Relaxed structures from a DFT study of a Ge dangling bond (backed by two Ge and one O) near the interface of GeO2 on Ge(001)

They can include metastable forms and reference structures, such as a clean host or a free molecule. Learned potentials proposed many of the starting structures, and made any amorphous part.

A reaction's end (Ge124H7O63, charge +1), relaxed in r2SCAN:
194
Lattice="11.3532 0 0 0 11.3532 0 0.4811 -0.3806 28.5721" pbc="T T T"
O 5.013 4.811 0.105
H 4.365 9.267 0.061
O 5.784 0.547 0.6
O 3.163 2.817 0.82
O 8.575 8.223 0.782
H 11.147 5.413 1.012
Ge 7.208 1.361 1.312
Ge 2.032 7.431 1.274
Ge 9.759 9.469 1.297
Ge 1.969 1.643 1.441
Ge 4.282 4.018 1.51
Ge 10.183 4.346 1.524
Ge 3.868 9.16 1.484
Ge 7.452 7.105 1.655
Ge 0.196 8.394 2.644
Ge 8.608 11.185 2.643
Ge 2.946 5.629 2.739
Ge 3.057 11.172 2.7
Ge 0.182 2.744 2.756
Ge 5.917 2.783 2.83
Ge 5.738 8.349 2.857
Ge 8.746 5.588 3.019
Ge 10.075 1.255 4.086
Ge 1.527 9.871 4.142
Ge 4.494 1.248 4.155
Ge 1.557 4.193 4.189
Ge 7.193 9.855 4.166
Ge 7.266 4.162 4.313
Ge 4.399 6.9 4.273
Ge 10.222 7.04 4.257
Ge 3.028 2.72 5.528
Ge 8.715 2.683 5.599
Ge 2.967 8.416 5.576
Ge 8.685 8.452 5.562
Ge 0.12 11.249 5.585
Ge 5.82 5.539 5.707
Ge 0.208 5.58 5.68
Ge 5.861 11.249 5.656
Ge 1.578 1.327 6.963
Ge 10.112 4.133 7.027
Ge 7.279 7.022 7.005
Ge 4.409 9.816 7.014
Ge 10.076 9.839 7.039
Ge 7.293 1.303 7.056
Ge 4.404 4.095 7.062
Ge 1.615 7 7.071
Ge 2.987 -0.096 8.392
Ge 0.194 2.728 8.436
Ge 8.679 5.579 8.405
Ge 0.155 8.408 8.444
Ge 5.851 8.414 8.438
Ge 8.688 -0.106 8.489
Ge 5.855 2.706 8.46
Ge 3.022 5.56 8.477
Ge 4.402 1.294 9.847
Ge 7.273 4.174 9.831
Ge 1.6 9.832 9.829
Ge 10.139 1.314 9.876
Ge 1.593 4.136 9.89
Ge 4.46 6.984 9.878
Ge 10.082 6.978 9.856
Ge 7.249 9.827 9.893
Ge 8.713 2.784 11.233
Ge 0.209 -0.13 11.273
Ge 5.785 -0.118 11.282
Ge 3.031 2.717 11.306
Ge 5.863 5.546 11.29
Ge 11.51 5.57 11.271
Ge 3.031 8.436 11.255
Ge 8.675 8.393 11.296
Ge 7.217 1.395 12.568
Ge 1.599 7.009 12.635
Ge 1.639 1.25 12.717
Ge 4.443 4.152 12.739
Ge 10.117 4.158 12.72
Ge 7.244 6.972 12.72
Ge 10.143 9.807 12.684
Ge 4.394 9.83 12.767
Ge 8.633 -0.037 13.881
Ge 5.877 2.719 14.149
Ge 11.573 2.689 14.069
Ge 2.985 5.611 14.079
Ge 8.704 5.599 14.139
Ge 0.253 8.39 14.133
Ge 5.793 8.364 14.147
Ge 3.005 -0.12 14.272
Ge 7.329 9.854 15.308
Ge 10.092 1.231 15.365
Ge 1.667 4.089 15.473
Ge 4.545 1.253 15.646
Ge 7.27 4.207 15.566
Ge 4.278 7.028 15.625
Ge 10.169 6.976 15.56
Ge 1.575 9.78 15.738
Ge 9.173 8.958 16.594
Ge 10.909 10.765 16.748
Ge 8.886 2.815 16.771
Ge 11.458 5.334 16.848
Ge 3.372 3.017 16.918
Ge 5.641 5.477 16.9
Ge 6.037 11.11 16.895
Ge 2.962 8.405 17.295
O 10.184 4.045 17.442
O 4.525 4.235 17.53
H 6.919 0.597 17.814
H 0.63 5.635 18.233
O 6.393 6.435 18.2
O 8.401 8.84 18.198
O 8.445 2.141 18.346
O 10.79 0.18 18.362
O 2.539 2.462 18.381
Ge 4.717 9.724 18.397
H 10.173 4.015 18.451
O 2.095 7.429 18.581
O 3.985 -0.253 19.243
O 10.684 7.501 19.317
O 6.794 3.95 19.601
Ge 9.206 8.403 19.685
O 5.532 8.759 19.655
O 1.111 9.753 19.655
Ge 6.368 7.231 19.766
Ge 0.962 8.016 19.799
Ge 8.234 2.986 19.859
Ge 11.082 10.802 19.917
O 9.768 3.868 20.005
Ge 2.654 2.948 20.053
O 3.891 4.152 20.277
O 1.172 3.786 20.42
O 7.98 7.447 20.459
O 9.733 9.846 20.533
Ge 5.529 4.426 20.752
Ge 3.996 0.23 20.91
O 11.494 0.746 20.971
O 5.641 6.152 20.954
O 2.873 1.553 21.067
O 8.073 1.952 21.235
O 5.624 0.749 21.297
Ge 11.023 3.893 21.281
O 1.233 7.616 21.475
O 3.526 10.22 21.873
O 10.863 5.461 21.968
Ge 6.568 1.928 22.162
O 5.903 3.55 22.217
O 10.704 2.776 22.561
O 5.69 8.406 22.581
Ge 11.23 1.107 22.663
Ge 0.4 6.732 22.757
Ge 4.421 9.485 23.177
O 10.016 0.041 23.255
O 3.401 2.841 23.603
O 10.415 7.548 23.577
O 1.286 0.981 23.683
O 7.691 6.404 23.703
O 6.968 1.527 23.785
O 1.685 6.231 23.837
Ge 6.105 7.166 23.779
O 4.656 6.133 23.94
H 3.928 3.54 24.009
O 3.206 8.614 24.08
O 5.017 10.829 24.126
Ge 3.162 6.922 24.521
Ge 2.106 2.231 24.6
Ge 9.226 6.717 24.601
O 7.916 10.346 24.625
Ge 6.548 0.082 24.672
Ge 9.511 -0.281 24.911
O 0.985 3.536 24.876
O 10.06 5.242 25.056
O 6.018 8.228 25.183
O 10.488 9.773 25.522
H 9.485 0.954 25.785
O 2.817 1.508 26.019
Ge 11.23 4.306 25.972
O 8.732 7.624 26.026
O 3.065 6.682 26.25
O 6.398 0.662 26.311
Ge 7.088 8.005 26.536
O 1.694 10.19 26.464
O 10.367 3.002 26.775
O 11.803 7.723 26.879
Ge 11.522 9.441 26.868
Ge 2.651 0.144 27.085
O 0.84 5.102 27.205
O 6.386 6.598 27.282
Ge 1.726 6.624 27.411
O 6.915 9.45 27.506
O 4.185 10.751 27.48
O 8.13 4.362 27.644
Ge 5.925 10.919 27.577
Ge 9.352 3.219 28.205
Ge 6.949 5.404 28.44
O 10.794 9.911 28.394
O 1.769 0.65 28.507
O 8.585 1.651 28.504

A reaction's end (Ge124H7O63, charge +1), relaxed in r2SCAN:
194
Lattice="11.3532 0 0 0 11.3532 0 0.4811 -0.3806 28.5721" pbc="T T T"
O 5.006 4.827 0.107
H 4.354 9.283 0.058
O 5.785 0.567 0.581
O 3.158 2.828 0.821
O 8.577 8.233 0.785
H 11.141 5.43 1.013
Ge 7.208 1.367 1.306
Ge 2.035 7.435 1.28
Ge 9.763 9.473 1.311
Ge 1.967 1.652 1.438
Ge 4.279 4.028 1.51
Ge 10.179 4.361 1.522
Ge 3.863 9.171 1.483
Ge 7.45 7.113 1.65
Ge 8.602 11.191 2.643
Ge 2.945 5.636 2.743
Ge 0.196 8.396 2.65
Ge 3.052 11.181 2.7
Ge 0.178 2.755 2.75
Ge 5.915 2.789 2.825
Ge 5.735 8.357 2.852
Ge 8.741 5.598 3.018
Ge 10.067 1.268 4.081
Ge 1.521 9.883 4.141
Ge 4.487 1.26 4.152
Ge 1.549 4.203 4.187
Ge 7.185 9.865 4.164
Ge 7.257 4.173 4.308
Ge 4.395 6.912 4.271
Ge 10.215 7.05 4.259
Ge 3.019 2.731 5.524
Ge 8.706 2.695 5.592
Ge 2.959 8.428 5.572
Ge 8.676 8.464 5.56
Ge 0.11 11.261 5.58
Ge 0.199 5.59 5.678
Ge 5.811 5.55 5.705
Ge 5.852 11.261 5.652
Ge 1.566 1.341 6.958
Ge 7.282 1.318 7.05
Ge 10.099 4.147 7.021
Ge 7.268 7.036 7
Ge 4.397 9.829 7.008
Ge 10.064 9.855 7.035
Ge 4.392 4.109 7.058
Ge 1.604 7.015 7.066
Ge 2.975 -0.081 8.386
Ge 0.178 2.744 8.427
Ge 8.667 5.593 8.398
Ge 0.141 8.423 8.438
Ge 5.837 8.428 8.431
Ge 8.674 -0.091 8.484
Ge 5.843 2.72 8.454
Ge 3.006 5.573 8.473
Ge 4.389 1.308 9.839
Ge 7.258 4.192 9.823
Ge 10.067 6.994 9.848
Ge 1.584 9.851 9.822
Ge 10.119 1.337 9.867
Ge 1.573 4.152 9.881
Ge 4.443 7.002 9.87
Ge 7.231 9.845 9.885
Ge 8.688 2.8 11.231
Ge 3.015 8.456 11.25
Ge 0.191 -0.103 11.257
Ge 5.768 -0.103 11.279
Ge 3.014 2.733 11.29
Ge 5.845 5.562 11.279
Ge 11.488 5.584 11.264
Ge 8.659 8.411 11.283
Ge 7.19 1.414 12.57
Ge 1.578 7.026 12.621
Ge 1.627 1.269 12.705
Ge 4.423 4.165 12.721
Ge 10.092 4.177 12.717
Ge 7.219 7 12.705
Ge 10.117 9.843 12.659
Ge 4.375 9.851 12.767
Ge 8.619 -0.01 13.879
Ge 5.835 2.735 14.148
Ge 11.542 2.69 14.059
Ge 2.982 5.638 14.059
Ge 8.641 5.593 14.132
Ge 0.237 8.438 14.094
Ge 5.775 8.386 14.145
Ge 2.98 -0.101 14.276
Ge 7.287 9.904 15.303
Ge 10.061 1.26 15.376
Ge 1.713 4.07 15.443
Ge 10.079 7.101 15.489
Ge 7.235 4.186 15.574
Ge 4.272 7.034 15.615
Ge 4.514 1.267 15.665
Ge 1.551 9.789 15.731
Ge 11.263 5.255 16.554
Ge 9.128 9.043 16.599
Ge 8.92 2.888 16.773
Ge 10.905 10.802 16.751
Ge 5.625 5.479 16.898
Ge 5.998 11.124 16.919
Ge 3.354 3.015 16.982
O 10.106 4.157 17.235
Ge 2.927 8.381 17.272
O 4.48 4.271 17.545
H 6.879 0.608 17.845
O 6.361 6.457 18.187
O 8.377 8.84 18.197
O 8.491 2.172 18.327
O 10.824 0.17 18.382
O 2.467 2.521 18.43
H 1.03 5.466 18.44
Ge 4.678 9.7 18.402
O 2.009 7.349 18.487
H 0.587 4.91 18.708
O 3.952 11.082 19.241
O 10.652 7.438 19.268
O 6.819 3.949 19.581
O 1.116 9.674 19.617
Ge 9.197 8.368 19.667
O 5.493 8.74 19.661
Ge 8.298 3.02 19.84
Ge 6.346 7.217 19.771
Ge 0.927 7.943 19.762
Ge 11.114 10.754 19.919
Ge 2.648 2.941 20.126
O 9.755 3.929 20.136
O 3.912 4.126 20.277
O 7.96 7.443 20.453
O 9.764 9.792 20.52
O 1.197 3.753 20.625
Ge 5.558 4.396 20.74
Ge 4.013 0.198 20.915
O 11.572 0.665 20.99
O 5.638 6.126 20.954
O 2.907 1.527 21.097
O 8.082 1.898 21.152
O 5.648 0.683 21.292
Ge 10.983 3.845 21.383
O 1.216 7.517 21.428
O 3.537 10.186 21.871
Ge 6.613 1.884 22.111
O 10.854 5.386 22.14
O 5.928 3.499 22.193
O 10.662 2.668 22.613
O 5.71 8.389 22.578
Ge 11.267 1.031 22.675
Ge 0.417 6.706 22.784
O 10.093 -0.094 23.243
Ge 4.445 9.473 23.177
O 3.413 2.845 23.607
O 10.451 7.56 23.605
O 1.322 0.955 23.703
O 7.028 1.488 23.736
O 7.72 6.407 23.709
Ge 6.131 7.16 23.785
O 1.719 6.243 23.858
H 3.942 3.54 24.017
O 4.685 6.126 23.961
O 3.236 8.613 24.096
O 5.041 10.825 24.113
Ge 3.196 6.923 24.542
Ge 6.578 0.072 24.648
Ge 2.119 2.231 24.6
Ge 9.251 6.723 24.613
O 7.934 10.32 24.627
Ge 9.537 -0.318 24.896
O 0.987 3.532 24.867
O 10.066 5.252 25.103
O 6.035 8.232 25.18
O 10.473 9.744 25.578
H 9.522 0.956 25.715
O 2.824 1.528 26.034
Ge 11.25 4.302 25.979
O 8.741 7.618 26.041
O 6.422 0.664 26.286
O 3.093 6.692 26.272
Ge 7.099 8.012 26.538
O 1.7 10.198 26.46
O 10.384 3.002 26.787
O 0.47 7.72 26.916
Ge 11.542 9.438 26.896
Ge 2.661 0.151 27.08
O 0.877 5.089 27.207
O 6.387 6.608 27.286
Ge 1.749 6.616 27.423
O 6.918 9.455 27.51
O 4.198 10.759 27.463
O 8.121 4.355 27.644
Ge 5.938 10.931 27.557
Ge 9.355 3.224 28.203
Ge 6.95 5.409 28.435
O 10.83 9.918 28.426
O 1.778 0.644 28.508
O 8.6 1.652 28.509

A reaction's end (Ge124H7O63, charge +1), relaxed in HSE06:
194
Lattice="11.3532 0 0 0 11.3532 0 0.4811 -0.3806 28.5721" pbc="T T T"
O 5.002 4.821 0.139
H 4.304 9.301 0.072
O 5.767 0.57 0.579
O 8.569 8.232 0.816
O 3.144 2.823 0.854
H 11.14 5.424 1.023
Ge 7.18 1.355 1.325
Ge 2.011 7.431 1.314
Ge 9.75 9.473 1.33
Ge 1.956 1.645 1.456
Ge 4.263 4.021 1.529
Ge 10.173 4.36 1.543
Ge 3.843 9.166 1.507
Ge 7.444 7.11 1.666
Ge 0.177 8.395 2.674
Ge 3.036 11.176 2.722
Ge 8.585 11.186 2.657
Ge 0.166 2.744 2.762
Ge 5.896 2.779 2.842
Ge 2.93 5.63 2.758
Ge 5.724 8.35 2.862
Ge 8.732 5.594 3.035
Ge 10.058 1.256 4.089
Ge 4.477 1.248 4.168
Ge 1.541 4.189 4.196
Ge 1.51 9.873 4.157
Ge 7.176 9.853 4.176
Ge 7.251 4.16 4.317
Ge 4.387 6.902 4.278
Ge 10.208 7.041 4.276
Ge 3.013 2.721 5.531
Ge 8.703 2.683 5.598
Ge 2.955 8.418 5.576
Ge 8.67 8.454 5.568
Ge 0.102 11.252 5.59
Ge 5.806 5.54 5.708
Ge 0.196 5.577 5.685
Ge 5.847 11.25 5.661
Ge 1.565 1.327 6.959
Ge 10.099 4.131 7.025
Ge 7.268 7.019 7.001
Ge 4.396 9.814 7.011
Ge 10.061 9.841 7.04
Ge 7.284 1.304 7.053
Ge 4.391 4.096 7.059
Ge 1.605 6.997 7.067
Ge 2.975 -0.096 8.382
Ge 0.181 2.726 8.427
Ge 8.668 5.577 8.398
Ge 0.145 8.406 8.434
Ge 5.841 8.413 8.427
Ge 8.678 -0.104 8.485
Ge 5.847 2.71 8.45
Ge 3.008 5.558 8.472
Ge 4.395 1.293 9.827
Ge 7.265 4.171 9.824
Ge 10.076 6.974 9.842
Ge 1.589 9.831 9.814
Ge 10.129 1.317 9.866
Ge 1.579 4.13 9.879
Ge 4.452 6.983 9.859
Ge 7.24 9.824 9.877
Ge 8.708 2.784 11.225
Ge 3.026 8.436 11.23
Ge 0.2 -0.13 11.254
Ge 5.785 -0.112 11.258
Ge 3.025 2.709 11.283
Ge 5.85 5.548 11.269
Ge 11.492 5.557 11.257
Ge 8.672 8.395 11.274
Ge 7.214 1.388 12.555
Ge 1.594 7.003 12.592
Ge 1.627 1.249 12.694
Ge 4.434 4.145 12.707
Ge 10.104 4.152 12.72
Ge 7.248 6.965 12.686
Ge 4.39 9.839 12.733
Ge 10.13 9.818 12.66
Ge 8.639 -0.027 13.883
Ge 2.96 5.589 14.034
Ge 5.871 2.723 14.115
Ge 11.572 2.677 14.055
Ge 8.672 5.592 14.124
Ge 5.822 8.398 14.091
Ge 11.586 8.375 14.069
Ge 3.018 -0.112 14.245
Ge 7.336 9.861 15.312
Ge 10.081 1.252 15.37
Ge 1.635 4.105 15.451
Ge 4.346 6.978 15.511
Ge 10.182 6.961 15.494
Ge 4.537 1.28 15.624
Ge 7.29 4.143 15.551
Ge 1.539 9.77 15.668
Ge 9.194 8.923 16.55
Ge 10.896 10.758 16.715
Ge 8.986 2.894 16.796
Ge 11.36 5.276 16.815
Ge 5.67 5.442 16.847
Ge 6.058 -0.185 16.877
Ge 3.341 3.04 16.883
Ge 3.111 8.462 17.092
O 10.131 4.116 17.32
O 4.437 4.321 17.476
H 6.949 0.66 17.789
H 0.614 5.733 18.125
O 6.354 6.466 18.13
O 8.484 8.731 18.17
O 10.847 0.125 18.348
O 8.48 2.194 18.343
O 2.566 2.436 18.352
Ge 4.758 9.759 18.394
O 2.208 7.373 18.854
H 2.642 6.545 19.102
O 3.932 11.042 19.265
O 6.728 3.93 19.54
O 10.705 7.383 19.468
O 5.532 8.738 19.61
O 1.092 9.634 19.614
Ge 6.362 7.206 19.713
Ge 9.22 8.327 19.687
Ge 8.234 3.056 19.831
Ge 11.103 10.744 19.894
Ge 2.603 2.939 20.018
Ge 0.915 7.963 20.002
O 9.607 4.047 20.216
O 3.801 4.197 20.223
O 1.091 3.717 20.362
O 7.95 7.423 20.439
O 9.756 9.785 20.494
Ge 5.467 4.411 20.674
Ge 3.979 0.214 20.921
O 5.568 6.141 20.854
O 11.605 0.612 20.98
O 2.91 1.578 21.05
O 8.008 1.947 21.151
O 5.605 0.699 21.306
Ge 10.973 3.877 21.286
O 1.244 7.629 21.656
O 3.519 10.215 21.902
Ge 6.544 1.928 22.102
O 5.819 3.523 22.128
O 11.006 5.393 22.095
O 10.72 2.682 22.511
Ge 11.305 1.05 22.645
O 5.668 8.377 22.61
Ge 0.423 6.69 22.914
Ge 4.425 9.486 23.201
O 10.139 -0.054 23.256
O 1.359 0.996 23.664
O 6.929 1.565 23.739
O 3.397 2.914 23.656
O 10.412 7.504 23.665
O 7.685 6.401 23.751
Ge 6.108 7.17 23.824
O 4.668 6.143 24.026
O 1.713 6.243 23.991
H 3.934 3.586 24.084
O 3.235 8.619 24.133
O 5.047 10.826 24.122
Ge 6.562 0.125 24.646
Ge 2.112 2.251 24.618
Ge 3.198 6.946 24.625
O 7.934 10.408 24.58
Ge 9.204 6.689 24.668
Ge 9.542 -0.279 24.89
O 0.933 3.496 24.902
O 10.039 5.226 25.13
O 6.041 8.246 25.206
O 10.42 9.77 25.62
H 9.539 0.999 25.704
O 2.806 1.534 26.043
Ge 11.228 4.291 26.016
O 8.706 7.598 26.079
O 6.411 0.665 26.295
O 3.098 6.735 26.351
O 1.651 10.246 26.451
Ge 7.074 8.01 26.578
O 10.368 3.005 26.835
O 0.48 7.752 26.935
Ge 11.519 9.459 26.91
Ge 2.647 0.159 27.085
O 0.862 5.112 27.207
O 6.368 6.608 27.317
O 4.184 10.76 27.439
Ge 1.728 6.631 27.464
O 6.891 9.462 27.52
Ge 5.917 10.937 27.56
O 8.104 4.349 27.681
Ge 9.333 3.22 28.24
O 1.787 0.64 28.522
Ge 6.933 5.404 28.457
O 10.834 9.912 28.453
O 8.588 1.655 28.554

A reaction's end (Ge124H7O63, charge +1), relaxed in HSE06:
194
Lattice="11.3532 0 0 0 11.3532 0 0.4811 -0.3806 28.5721" pbc="T T T"
O 5.001 4.849 0.143
H 4.327 9.305 0.073
O 5.798 0.55 0.578
O 8.578 8.245 0.817
O 3.153 2.833 0.857
H 11.155 5.434 1.03
Ge 7.2 1.356 1.322
Ge 2.028 7.431 1.294
Ge 9.764 9.479 1.332
Ge 1.964 1.656 1.456
Ge 4.274 4.033 1.529
Ge 10.182 4.368 1.534
Ge 3.853 9.173 1.504
Ge 7.45 7.119 1.658
Ge 0.191 8.394 2.665
Ge 3.041 11.183 2.72
Ge 8.598 11.192 2.662
Ge 0.172 2.755 2.762
Ge 5.907 2.783 2.834
Ge 2.938 5.639 2.759
Ge 5.731 8.357 2.862
Ge 8.736 5.6 3.027
Ge 10.064 1.269 4.092
Ge 4.481 1.259 4.165
Ge 1.543 4.203 4.197
Ge 1.513 9.88 4.154
Ge 7.179 9.864 4.176
Ge 7.253 4.17 4.313
Ge 4.39 6.914 4.281
Ge 10.211 7.049 4.27
Ge 3.014 2.732 5.531
Ge 8.703 2.695 5.599
Ge 2.955 8.429 5.579
Ge 8.671 8.463 5.566
Ge 0.104 11.26 5.59
Ge 5.807 5.548 5.709
Ge 0.195 5.589 5.686
Ge 5.847 11.26 5.661
Ge 1.562 1.34 6.962
Ge 10.095 4.146 7.026
Ge 7.264 7.033 7.003
Ge 4.393 9.828 7.015
Ge 10.057 9.854 7.042
Ge 7.279 1.318 7.055
Ge 4.388 4.108 7.062
Ge 1.601 7.014 7.071
Ge 2.97 -0.081 8.388
Ge 0.175 2.742 8.429
Ge 8.664 5.593 8.4
Ge 5.835 8.426 8.432
Ge 11.49 8.421 8.44
Ge 8.669 -0.091 8.488
Ge 5.839 2.72 8.457
Ge 3.003 5.572 8.474
Ge 4.385 1.307 9.84
Ge 7.255 4.191 9.823
Ge 10.064 6.993 9.849
Ge 1.58 9.849 9.821
Ge 10.117 1.336 9.867
Ge 1.57 4.15 9.881
Ge 4.441 7.001 9.868
Ge 7.227 9.842 9.886
Ge 8.688 2.799 11.227
Ge 3.014 8.455 11.244
Ge 5.765 -0.105 11.276
Ge 11.539 -0.106 11.255
Ge 3.01 2.732 11.29
Ge 5.841 5.561 11.275
Ge 11.486 5.582 11.261
Ge 8.657 8.411 11.283
Ge 7.191 1.41 12.56
Ge 1.578 7.024 12.613
Ge 1.623 1.264 12.7
Ge 4.422 4.164 12.716
Ge 10.092 4.175 12.713
Ge 7.216 6.997 12.7
Ge 10.115 9.841 12.66
Ge 4.371 9.849 12.761
Ge 8.616 -0.011 13.877
Ge 5.839 2.73 14.132
Ge 11.54 2.686 14.052
Ge 2.982 5.64 14.051
Ge 8.64 5.591 14.121
Ge 0.241 8.436 14.084
Ge 5.772 8.384 14.137
Ge 2.976 -0.105 14.267
Ge 7.281 9.902 15.297
Ge 10.054 1.263 15.373
Ge 1.715 4.064 15.427
Ge 10.081 7.099 15.47
Ge 4.516 1.264 15.641
Ge 7.233 4.182 15.558
Ge 4.271 7.037 15.608
Ge 1.547 9.787 15.721
Ge 11.254 5.241 16.529
Ge 9.132 9.042 16.582
Ge 10.904 10.802 16.739
Ge 8.913 2.89 16.771
Ge 5.626 5.475 16.878
Ge 5.989 11.124 16.912
Ge 3.363 3.009 16.953
O 10.103 4.152 17.221
Ge 2.922 8.382 17.263
O 4.479 4.269 17.507
H 6.874 0.614 17.83
O 6.379 6.43 18.166
O 8.398 8.823 18.177
O 8.476 2.187 18.323
O 10.832 0.149 18.375
O 2.51 2.483 18.401
H 1.018 5.504 18.366
Ge 4.668 9.703 18.396
O 2.004 7.349 18.47
H 0.568 4.946 18.629
O 10.652 7.428 19.266
O 3.955 11.064 19.264
O 6.784 3.929 19.578
O 5.499 8.717 19.613
O 1.106 9.652 19.599
Ge 6.349 7.202 19.738
Ge 0.926 7.928 19.749
Ge 9.198 8.355 19.65
Ge 8.269 3.023 19.836
Ge 11.118 10.736 19.909
Ge 2.637 2.932 20.087
O 9.704 3.948 20.154
O 3.882 4.128 20.264
O 7.954 7.436 20.423
O 1.144 3.709 20.504
O 9.764 9.778 20.494
Ge 5.526 4.396 20.722
Ge 4.007 0.202 20.926
O 5.622 6.123 20.911
O 11.603 0.612 20.998
O 2.916 1.543 21.08
O 8.051 1.909 21.148
O 5.63 0.698 21.312
Ge 10.978 3.833 21.345
O 1.2 7.511 21.413
O 3.544 10.202 21.899
Ge 6.592 1.902 22.114
O 10.907 5.354 22.134
O 5.902 3.509 22.172
O 10.688 2.644 22.564
O 5.696 8.381 22.587
Ge 11.302 1.018 22.668
Ge 0.423 6.698 22.774
Ge 4.452 9.477 23.194
O 10.146 -0.102 23.264
O 3.411 2.89 23.647
O 10.445 7.523 23.594
O 1.351 0.984 23.694
O 6.998 1.521 23.741
O 7.711 6.401 23.703
O 1.73 6.264 23.842
Ge 6.125 7.152 23.782
O 4.68 6.13 23.971
H 3.94 3.578 24.062
O 3.256 8.614 24.119
O 5.068 10.816 24.123
Ge 3.196 6.926 24.55
Ge 2.121 2.251 24.618
Ge 9.239 6.706 24.604
O 7.947 10.368 24.614
Ge 6.586 0.1 24.654
Ge 9.555 -0.307 24.901
O 0.967 3.522 24.896
O 10.05 5.245 25.116
O 6.044 8.216 25.174
O 10.45 9.756 25.629
H 9.548 0.979 25.703
O 2.816 1.542 26.049
Ge 11.232 4.301 25.994
O 8.726 7.608 26.019
O 6.425 0.661 26.296
O 3.074 6.679 26.273
Ge 7.096 8.004 26.533
O 1.679 10.241 26.466
O 10.369 3.011 26.809
Ge 11.545 9.458 26.922
O 0.497 7.752 26.953
Ge 2.663 0.167 27.09
O 0.848 5.11 27.21
O 6.399 6.605 27.291
Ge 1.745 6.615 27.434
O 6.896 9.447 27.491
O 4.199 10.773 27.458
Ge 5.935 10.927 27.558
O 8.104 4.337 27.686
Ge 9.349 3.221 28.226
Ge 6.944 5.413 28.447
O 1.796 0.652 28.523
O 10.852 9.92 28.46
O 8.615 1.653 28.555
